Relaxed structures from a DFT study of atomic N adsorbed on Ir(111) precovered with 7.8 NH per nm²

They can include metastable forms and reference structures, such as a clean host or a free molecule. Learned potentials proposed many of the starting structures, and made any amorphous part.

A slab (H8Ir96N9), relaxed in rev-vdW-DF2 with the first 64 atoms held:
113
Lattice="10.9144 0 0 -5.4572 9.4522 0 0 0 27.5" pbc="T T F"
Ir 1.364 0.788 6
Ir 4.093 0.788 6
Ir 6.822 0.788 6
Ir 9.55 0.788 6
Ir 0 3.151 6
Ir 2.729 3.151 6
Ir 5.457 3.151 6
Ir 8.186 3.151 6
Ir -1.364 5.514 6
Ir 1.364 5.514 6
Ir 4.093 5.514 6
Ir 6.822 5.514 6
Ir -2.729 7.877 6
Ir 0 7.877 6
Ir 2.729 7.877 6
Ir 5.457 7.877 6
Ir 0 0 8.228
Ir 2.729 0 8.228
Ir 5.457 0 8.228
Ir 8.186 0 8.228
Ir -1.364 2.363 8.228
Ir 1.364 2.363 8.228
Ir 4.093 2.363 8.228
Ir 6.822 2.363 8.228
Ir -2.729 4.726 8.228
Ir 0 4.726 8.228
Ir 2.729 4.726 8.228
Ir 5.457 4.726 8.228
Ir -4.093 7.089 8.228
Ir -1.364 7.089 8.228
Ir 1.364 7.089 8.228
Ir 4.093 7.089 8.228
Ir 0 1.575 10.456
Ir 2.729 1.575 10.456
Ir 5.457 1.575 10.456
Ir 8.186 1.575 10.456
Ir -1.364 3.938 10.456
Ir 1.364 3.938 10.456
Ir 4.093 3.938 10.456
Ir 6.822 3.938 10.456
Ir -2.729 6.301 10.456
Ir 0 6.301 10.456
Ir 2.729 6.301 10.456
Ir 5.457 6.301 10.456
Ir -4.093 8.665 10.456
Ir -1.364 8.665 10.456
Ir 1.364 8.665 10.456
Ir 4.093 8.665 10.456
Ir 1.364 0.788 12.684
Ir 4.093 0.788 12.684
Ir 6.822 0.788 12.684
Ir 9.55 0.788 12.684
Ir 0 3.151 12.684
Ir 2.729 3.151 12.684
Ir 5.457 3.151 12.684
Ir 8.186 3.151 12.684
Ir -1.364 5.514 12.684
Ir 1.364 5.514 12.684
Ir 4.093 5.514 12.684
Ir 6.822 5.514 12.684
Ir -2.729 7.877 12.684
Ir 0 7.877 12.684
Ir 2.729 7.877 12.684
Ir 5.457 7.877 12.684
Ir 0.003 0.017 14.883
Ir 2.727 0.005 14.934
Ir 5.454 0.002 14.915
Ir 4.102 2.343 14.929
Ir 9.551 2.349 14.908
Ir 1.371 2.362 14.875
Ir 6.831 2.374 14.9
Ir -2.723 4.726 14.917
Ir 2.734 4.707 14.913
Ir 5.452 4.729 14.912
Ir 0.024 4.752 14.927
Ir -4.079 7.097 14.913
Ir -1.366 7.088 14.871
Ir 1.371 7.094 14.87
Ir 4.101 7.072 14.9
Ir 2.742 9.442 14.897
Ir 8.206 1.547 17.119
Ir -1.356 3.917 17.075
Ir 2.716 6.291 17.119
Ir -1.379 8.646 17.107
Ir 4.105 8.666 17.087
Ir 5.463 1.454 17.246
Ir 6.922 3.926 17.189
Ir 1.335 3.957 17.236
Ir 4.082 3.986 17.191
Ir -2.661 6.307 17.184
Ir 0.026 6.302 17.221
Ir 5.382 6.271 17.237
Ir -4.096 8.627 17.217
Ir 1.411 8.621 17.188
Ir 2.786 1.546 17.27
Ir -0.064 1.554 17.289
N 1.385 0.742 18.449
N 5.499 3.124 18.356
N 2.747 3.195 18.444
N 6.872 5.513 18.413
N 1.48 7.037 18.437
N 5.36 7.877 18.433
N 6.926 0.728 18.458
N -0.105 3.206 18.46
N -1.35 7.161 18.464
H 5.498 3.152 19.382
H 6.895 5.506 19.439
H 1.384 0.723 19.475
H 6.927 0.681 19.482
H -0.097 3.243 19.484
H 2.755 3.217 19.47
H -1.314 7.142 19.489
H 5.363 7.898 19.458

A slab (H8Ir96N9), relaxed in rev-vdW-DF2 with the first 64 atoms held:
113
Lattice="10.9144 0 0 -5.4572 9.4522 0 0 0 27.5" pbc="T T F"
Ir 1.364 0.788 6
Ir 4.093 0.788 6
Ir 6.822 0.788 6
Ir 9.55 0.788 6
Ir 0 3.151 6
Ir 2.729 3.151 6
Ir 5.457 3.151 6
Ir 8.186 3.151 6
Ir -1.364 5.514 6
Ir 1.364 5.514 6
Ir 4.093 5.514 6
Ir 6.822 5.514 6
Ir -2.729 7.877 6
Ir 0 7.877 6
Ir 2.729 7.877 6
Ir 5.457 7.877 6
Ir 0 0 8.228
Ir 2.729 0 8.228
Ir 5.457 0 8.228
Ir 8.186 0 8.228
Ir -1.364 2.363 8.228
Ir 1.364 2.363 8.228
Ir 4.093 2.363 8.228
Ir 6.822 2.363 8.228
Ir -2.729 4.726 8.228
Ir 0 4.726 8.228
Ir 2.729 4.726 8.228
Ir 5.457 4.726 8.228
Ir -4.093 7.089 8.228
Ir -1.364 7.089 8.228
Ir 1.364 7.089 8.228
Ir 4.093 7.089 8.228
Ir 0 1.575 10.456
Ir 2.729 1.575 10.456
Ir 5.457 1.575 10.456
Ir 8.186 1.575 10.456
Ir -1.364 3.938 10.456
Ir 1.364 3.938 10.456
Ir 4.093 3.938 10.456
Ir 6.822 3.938 10.456
Ir -2.729 6.301 10.456
Ir 0 6.301 10.456
Ir 2.729 6.301 10.456
Ir 5.457 6.301 10.456
Ir -4.093 8.665 10.456
Ir -1.364 8.665 10.456
Ir 1.364 8.665 10.456
Ir 4.093 8.665 10.456
Ir 1.364 0.788 12.684
Ir 4.093 0.788 12.684
Ir 6.822 0.788 12.684
Ir 9.55 0.788 12.684
Ir 0 3.151 12.684
Ir 2.729 3.151 12.684
Ir 5.457 3.151 12.684
Ir 8.186 3.151 12.684
Ir -1.364 5.514 12.684
Ir 1.364 5.514 12.684
Ir 4.093 5.514 12.684
Ir 6.822 5.514 12.684
Ir -2.729 7.877 12.684
Ir 0 7.877 12.684
Ir 2.729 7.877 12.684
Ir 5.457 7.877 12.684
Ir 1.374 2.367 14.884
Ir 4.086 2.374 14.897
Ir 6.834 2.36 14.87
Ir 9.544 2.372 14.895
Ir 0.001 4.741 14.908
Ir 2.731 4.713 14.92
Ir 5.46 4.745 14.909
Ir 8.184 4.709 14.904
Ir -1.363 7.102 14.909
Ir 1.368 7.091 14.949
Ir 4.092 7.097 14.901
Ir 6.821 7.084 14.936
Ir -2.726 9.44 14.884
Ir 0.006 9.44 14.917
Ir 2.732 9.432 14.884
Ir 5.461 9.442 14.92
Ir 0.01 1.602 17.046
Ir 2.73 1.575 17.089
Ir 5.484 1.601 17.06
Ir 8.192 1.565 17.089
Ir 6.827 3.914 17.148
Ir -2.748 6.238 17.095
Ir 2.674 6.265 17.207
Ir 5.525 6.302 17.239
Ir -4.042 8.686 17.193
Ir -1.39 8.707 17.197
Ir 1.421 8.715 17.197
Ir 4.077 8.69 17.22
Ir 4.084 3.84 17.257
Ir -1.453 3.855 17.287
Ir 1.392 3.906 17.277
Ir 0.001 6.261 17.344
N 4.118 5.484 18.398
N 5.498 7.923 18.439
N 0.016 7.98 18.427
N 2.731 0.104 18.47
N 8.196 0.104 18.485
N -0.017 3.016 18.458
N 5.536 3.053 18.453
N -1.509 5.479 18.475
N 1.419 5.467 18.533
H 4.053 5.486 19.422
H 2.719 0.08 19.496
H 8.18 0.086 19.512
H 0.007 3.039 19.482
H 5.531 3.043 19.477
H -1.492 5.47 19.501
H 5.51 7.938 19.465
H 0.037 7.998 19.454

A slab (H8Ir96N9), relaxed in rev-vdW-DF2 with the first 64 atoms held:
113
Lattice="10.9144 0 0 -5.4572 9.4522 0 0 0 27.5" pbc="T T F"
Ir 1.364 0.788 6
Ir 4.093 0.788 6
Ir 6.822 0.788 6
Ir 9.55 0.788 6
Ir 0 3.151 6
Ir 2.729 3.151 6
Ir 5.457 3.151 6
Ir 8.186 3.151 6
Ir -1.364 5.514 6
Ir 1.364 5.514 6
Ir 4.093 5.514 6
Ir 6.822 5.514 6
Ir -2.729 7.877 6
Ir 0 7.877 6
Ir 2.729 7.877 6
Ir 5.457 7.877 6
Ir 0 0 8.228
Ir 2.729 0 8.228
Ir 5.457 0 8.228
Ir 8.186 0 8.228
Ir -1.364 2.363 8.228
Ir 1.364 2.363 8.228
Ir 4.093 2.363 8.228
Ir 6.822 2.363 8.228
Ir -2.729 4.726 8.228
Ir 0 4.726 8.228
Ir 2.729 4.726 8.228
Ir 5.457 4.726 8.228
Ir -4.093 7.089 8.228
Ir -1.364 7.089 8.228
Ir 1.364 7.089 8.228
Ir 4.093 7.089 8.228
Ir 0 1.575 10.456
Ir 2.729 1.575 10.456
Ir 5.457 1.575 10.456
Ir 8.186 1.575 10.456
Ir -1.364 3.938 10.456
Ir 1.364 3.938 10.456
Ir 4.093 3.938 10.456
Ir 6.822 3.938 10.456
Ir -2.729 6.301 10.456
Ir 0 6.301 10.456
Ir 2.729 6.301 10.456
Ir 5.457 6.301 10.456
Ir -4.093 8.665 10.456
Ir -1.364 8.665 10.456
Ir 1.364 8.665 10.456
Ir 4.093 8.665 10.456
Ir 1.364 0.788 12.684
Ir 4.093 0.788 12.684
Ir 6.822 0.788 12.684
Ir 9.55 0.788 12.684
Ir 0 3.151 12.684
Ir 2.729 3.151 12.684
Ir 5.457 3.151 12.684
Ir 8.186 3.151 12.684
Ir -1.364 5.514 12.684
Ir 1.364 5.514 12.684
Ir 4.093 5.514 12.684
Ir 6.822 5.514 12.684
Ir -2.729 7.877 12.684
Ir 0 7.877 12.684
Ir 2.729 7.877 12.684
Ir 5.457 7.877 12.684
Ir 2.74 0.013 14.897
Ir 5.457 0.008 14.909
Ir 10.906 0.006 14.893
Ir 4.093 2.346 14.924
Ir 9.549 2.344 14.908
Ir 1.364 2.369 14.874
Ir 6.826 2.377 14.911
Ir -2.721 4.715 14.92
Ir 5.447 4.725 14.914
Ir 0.019 4.751 14.934
Ir -1.37 7.085 14.869
Ir 1.368 7.091 14.875
Ir 4.101 7.075 14.874
Ir 6.824 7.077 14.912
Ir 2.736 9.445 14.889
Ir 2.728 4.735 14.96
Ir 8.194 1.542 17.14
Ir -1.353 3.891 17.083
Ir -1.377 8.643 17.091
Ir 4.11 8.643 17.09
Ir -4.094 8.667 17.05
Ir 1.334 3.927 17.245
Ir 4.07 3.938 17.192
Ir 6.921 3.937 17.229
Ir -2.686 6.306 17.172
Ir 0.018 6.285 17.211
Ir 2.733 6.283 17.215
Ir 5.457 6.31 17.2
Ir 1.382 8.629 17.179
Ir -0.08 1.489 17.313
Ir 2.757 1.494 17.304
Ir 5.451 1.468 17.252
N 5.495 3.129 18.378
N 6.872 5.55 18.442
N 1.375 7.065 18.446
N -1.372 7.152 18.437
N 4.116 7.155 18.444
N 1.344 0.621 18.475
N 6.908 0.725 18.464
N -0.104 3.159 18.461
N 2.733 3.156 18.457
H 5.483 3.139 19.404
H 1.343 0.588 19.5
H 6.9 0.681 19.489
H -0.103 3.201 19.486
H 2.74 3.193 19.483
H 6.897 5.58 19.467
H -1.334 7.122 19.462
H 4.053 7.137 19.468

A slab (H8Ir96N9), relaxed in rev-vdW-DF2 with the first 64 atoms held:
113
Lattice="10.9144 0 0 -5.4572 9.4522 0 0 0 27.5" pbc="T T F"
Ir 1.364 0.788 6
Ir 4.093 0.788 6
Ir 6.822 0.788 6
Ir 9.55 0.788 6
Ir 0 3.151 6
Ir 2.729 3.151 6
Ir 5.457 3.151 6
Ir 8.186 3.151 6
Ir -1.364 5.514 6
Ir 1.364 5.514 6
Ir 4.093 5.514 6
Ir 6.822 5.514 6
Ir -2.729 7.877 6
Ir 0 7.877 6
Ir 2.729 7.877 6
Ir 5.457 7.877 6
Ir 0 0 8.228
Ir 2.729 0 8.228
Ir 5.457 0 8.228
Ir 8.186 0 8.228
Ir -1.364 2.363 8.228
Ir 1.364 2.363 8.228
Ir 4.093 2.363 8.228
Ir 6.822 2.363 8.228
Ir -2.729 4.726 8.228
Ir 0 4.726 8.228
Ir 2.729 4.726 8.228
Ir 5.457 4.726 8.228
Ir -4.093 7.089 8.228
Ir -1.364 7.089 8.228
Ir 1.364 7.089 8.228
Ir 4.093 7.089 8.228
Ir 0 1.575 10.456
Ir 2.729 1.575 10.456
Ir 5.457 1.575 10.456
Ir 8.186 1.575 10.456
Ir -1.364 3.938 10.456
Ir 1.364 3.938 10.456
Ir 4.093 3.938 10.456
Ir 6.822 3.938 10.456
Ir -2.729 6.301 10.456
Ir 0 6.301 10.456
Ir 2.729 6.301 10.456
Ir 5.457 6.301 10.456
Ir -4.093 8.665 10.456
Ir -1.364 8.665 10.456
Ir 1.364 8.665 10.456
Ir 4.093 8.665 10.456
Ir 1.364 0.788 12.684
Ir 4.093 0.788 12.684
Ir 6.822 0.788 12.684
Ir 9.55 0.788 12.684
Ir 0 3.151 12.684
Ir 2.729 3.151 12.684
Ir 5.457 3.151 12.684
Ir 8.186 3.151 12.684
Ir -1.364 5.514 12.684
Ir 1.364 5.514 12.684
Ir 4.093 5.514 12.684
Ir 6.822 5.514 12.684
Ir -2.729 7.877 12.684
Ir 0 7.877 12.684
Ir 2.729 7.877 12.684
Ir 5.457 7.877 12.684
Ir -0.004 0.01 14.892
Ir 5.458 0.01 14.888
Ir 1.375 2.344 14.892
Ir 9.559 2.345 14.885
Ir 4.098 2.362 14.896
Ir 6.828 2.351 14.925
Ir -2.718 4.722 14.868
Ir -0.002 4.73 14.896
Ir 2.733 4.72 14.881
Ir 5.45 4.728 14.904
Ir -4.101 7.104 14.937
Ir -1.372 7.084 14.884
Ir 1.379 7.101 14.928
Ir 4.093 7.083 14.907
Ir -2.725 9.444 14.934
Ir 2.729 9.444 14.942
Ir -1.363 3.933 17.085
Ir 1.355 3.987 17.106
Ir 6.868 3.959 17.075
Ir -2.681 6.279 17.125
Ir -1.357 8.595 17.095
Ir 4.08 8.638 17.126
Ir 0.003 1.632 17.213
Ir 2.773 1.59 17.177
Ir 5.468 1.595 17.213
Ir 8.252 1.592 17.198
Ir 4.099 3.88 17.188
Ir -0.061 6.22 17.247
Ir 2.652 6.318 17.264
Ir 5.497 6.3 17.334
Ir 1.405 8.644 17.27
Ir -4.027 8.675 17.265
N 6.873 0.826 18.442
N 1.406 0.858 18.441
N 4.045 5.447 18.428
N -0.053 7.854 18.436
N 4.1 2.345 18.49
N -1.353 2.465 18.471
N 1.308 5.392 18.467
N 6.979 5.426 18.454
N 5.43 7.966 18.455
H 1.445 0.896 19.465
H 6.872 0.864 19.468
H 4.062 2.351 19.517
H -1.354 2.458 19.497
H 4.004 5.395 19.453
H 6.995 5.429 19.479
H -0.042 7.801 19.459
H 5.444 7.955 19.481

A slab (H8Ir96N9), relaxed in rev-vdW-DF2 with the first 64 atoms held:
113
Lattice="10.9144 0 0 -5.4572 9.4522 0 0 0 27.5" pbc="T T F"
Ir 1.364 0.788 6
Ir 4.093 0.788 6
Ir 6.822 0.788 6
Ir 9.55 0.788 6
Ir 0 3.151 6
Ir 2.729 3.151 6
Ir 5.457 3.151 6
Ir 8.186 3.151 6
Ir -1.364 5.514 6
Ir 1.364 5.514 6
Ir 4.093 5.514 6
Ir 6.822 5.514 6
Ir -2.729 7.877 6
Ir 0 7.877 6
Ir 2.729 7.877 6
Ir 5.457 7.877 6
Ir 0 0 8.228
Ir 2.729 0 8.228
Ir 5.457 0 8.228
Ir 8.186 0 8.228
Ir -1.364 2.363 8.228
Ir 1.364 2.363 8.228
Ir 4.093 2.363 8.228
Ir 6.822 2.363 8.228
Ir -2.729 4.726 8.228
Ir 0 4.726 8.228
Ir 2.729 4.726 8.228
Ir 5.457 4.726 8.228
Ir -4.093 7.089 8.228
Ir -1.364 7.089 8.228
Ir 1.364 7.089 8.228
Ir 4.093 7.089 8.228
Ir 0 1.575 10.456
Ir 2.729 1.575 10.456
Ir 5.457 1.575 10.456
Ir 8.186 1.575 10.456
Ir -1.364 3.938 10.456
Ir 1.364 3.938 10.456
Ir 4.093 3.938 10.456
Ir 6.822 3.938 10.456
Ir -2.729 6.301 10.456
Ir 0 6.301 10.456
Ir 2.729 6.301 10.456
Ir 5.457 6.301 10.456
Ir -4.093 8.665 10.456
Ir -1.364 8.665 10.456
Ir 1.364 8.665 10.456
Ir 4.093 8.665 10.456
Ir 1.364 0.788 12.684
Ir 4.093 0.788 12.684
Ir 6.822 0.788 12.684
Ir 9.55 0.788 12.684
Ir 0 3.151 12.684
Ir 2.729 3.151 12.684
Ir 5.457 3.151 12.684
Ir 8.186 3.151 12.684
Ir -1.364 5.514 12.684
Ir 1.364 5.514 12.684
Ir 4.093 5.514 12.684
Ir 6.822 5.514 12.684
Ir -2.729 7.877 12.684
Ir 0 7.877 12.684
Ir 2.729 7.877 12.684
Ir 5.457 7.877 12.684
Ir 1.375 2.377 14.896
Ir 4.092 2.373 14.897
Ir 6.836 2.369 14.885
Ir 9.545 2.365 14.883
Ir 0 4.742 14.919
Ir 2.734 4.71 14.925
Ir 5.464 4.742 14.918
Ir 8.189 4.718 14.885
Ir -1.351 7.087 14.922
Ir 1.378 7.093 14.914
Ir 4.086 7.094 14.913
Ir 6.818 7.085 14.925
Ir -5.452 9.444 14.921
Ir -2.727 9.436 14.883
Ir 0.006 9.443 14.922
Ir 2.73 9.431 14.879
Ir -0.005 1.603 17.058
Ir 2.739 1.563 17.09
Ir 5.479 1.602 17.056
Ir 8.198 1.553 17.067
Ir -2.716 6.234 17.128
Ir -1.389 3.922 17.232
Ir 6.864 3.928 17.238
Ir -0.027 6.325 17.213
Ir 2.742 6.309 17.205
Ir 5.51 6.33 17.223
Ir -4.039 8.685 17.196
Ir -1.398 8.675 17.197
Ir 1.405 8.717 17.236
Ir 4.077 8.714 17.235
Ir 1.388 3.854 17.261
Ir 4.084 3.853 17.258
N 1.352 5.497 18.412
N 4.132 5.494 18.412
N -0.019 7.929 18.441
N 5.503 7.935 18.445
N 2.74 0.099 18.469
N 8.197 0.128 18.497
N -0.031 3.036 18.466
N 5.505 3.034 18.465
N -2.72 4.796 18.48
H 1.345 5.51 19.438
H 4.131 5.502 19.439
H 2.741 0.063 19.494
H 8.196 0.136 19.523
H -0.037 3.029 19.491
H 5.508 3.026 19.49
H -0.049 7.929 19.467
H 5.527 7.939 19.47

A slab (H8Ir96N8), relaxed in rev-vdW-DF2 with the first 64 atoms held:
112
Lattice="10.9144 0 0 -5.4572 9.4522 0 0 0 27.5" pbc="T T F"
Ir 1.364 0.788 6
Ir 4.093 0.788 6
Ir 6.822 0.788 6
Ir 9.55 0.788 6
Ir 0 3.151 6
Ir 2.729 3.151 6
Ir 5.457 3.151 6
Ir 8.186 3.151 6
Ir -1.364 5.514 6
Ir 1.364 5.514 6
Ir 4.093 5.514 6
Ir 6.822 5.514 6
Ir -2.729 7.877 6
Ir 0 7.877 6
Ir 2.729 7.877 6
Ir 5.457 7.877 6
Ir 0 0 8.228
Ir 2.729 0 8.228
Ir 5.457 0 8.228
Ir 8.186 0 8.228
Ir -1.364 2.363 8.228
Ir 1.364 2.363 8.228
Ir 4.093 2.363 8.228
Ir 6.822 2.363 8.228
Ir -2.729 4.726 8.228
Ir 0 4.726 8.228
Ir 2.729 4.726 8.228
Ir 5.457 4.726 8.228
Ir -4.093 7.089 8.228
Ir -1.364 7.089 8.228
Ir 1.364 7.089 8.228
Ir 4.093 7.089 8.228
Ir 0 1.575 10.456
Ir 2.729 1.575 10.456
Ir 5.457 1.575 10.456
Ir 8.186 1.575 10.456
Ir -1.364 3.938 10.456
Ir 1.364 3.938 10.456
Ir 4.093 3.938 10.456
Ir 6.822 3.938 10.456
Ir -2.729 6.301 10.456
Ir 0 6.301 10.456
Ir 2.729 6.301 10.456
Ir 5.457 6.301 10.456
Ir -4.093 8.665 10.456
Ir -1.364 8.665 10.456
Ir 1.364 8.665 10.456
Ir 4.093 8.665 10.456
Ir 1.364 0.788 12.684
Ir 4.093 0.788 12.684
Ir 6.822 0.788 12.684
Ir 9.55 0.788 12.684
Ir 0 3.151 12.684
Ir 2.729 3.151 12.684
Ir 5.457 3.151 12.684
Ir 8.186 3.151 12.684
Ir -1.364 5.514 12.684
Ir 1.364 5.514 12.684
Ir 4.093 5.514 12.684
Ir 6.822 5.514 12.684
Ir -2.729 7.877 12.684
Ir 0 7.877 12.684
Ir 2.729 7.877 12.684
Ir 5.457 7.877 12.684
Ir -1.37 2.371 14.899
Ir 1.375 2.361 14.877
Ir 4.088 2.371 14.899
Ir 6.833 2.361 14.877
Ir 0.004 4.746 14.913
Ir 2.726 4.713 14.909
Ir 5.461 4.746 14.913
Ir 8.183 4.713 14.909
Ir -1.37 7.1 14.894
Ir 1.361 7.084 14.942
Ir 4.088 7.1 14.894
Ir 6.819 7.084 14.942
Ir -5.45 9.44 14.921
Ir -2.726 9.439 14.891
Ir 0.007 9.439 14.921
Ir 2.732 9.439 14.891
Ir 0.02 1.61 17.063
Ir 2.732 1.564 17.098
Ir 5.477 1.61 17.062
Ir 8.189 1.564 17.098
Ir -2.741 6.234 17.109
Ir 2.716 6.234 17.11
Ir 1.369 3.92 17.156
Ir 6.826 3.92 17.156
Ir -4.039 8.673 17.196
Ir -1.366 8.694 17.222
Ir 1.419 8.673 17.196
Ir 4.092 8.694 17.222
Ir -1.427 3.862 17.281
Ir 4.03 3.862 17.28
Ir 0.038 6.278 17.277
Ir 5.495 6.278 17.277
N 0.053 3.074 18.442
N 5.51 3.073 18.442
N -1.426 5.5 18.444
N 4.03 5.5 18.444
N 0.041 7.917 18.448
N 5.498 7.917 18.449
N 2.734 0.087 18.472
N 8.193 0.088 18.472
H 2.716 0.068 19.498
H 8.176 0.07 19.498
H 0.054 3.058 19.466
H 5.511 3.059 19.466
H -1.442 5.501 19.469
H 4.016 5.5 19.469
H 0.055 7.951 19.474
H 5.514 7.951 19.474
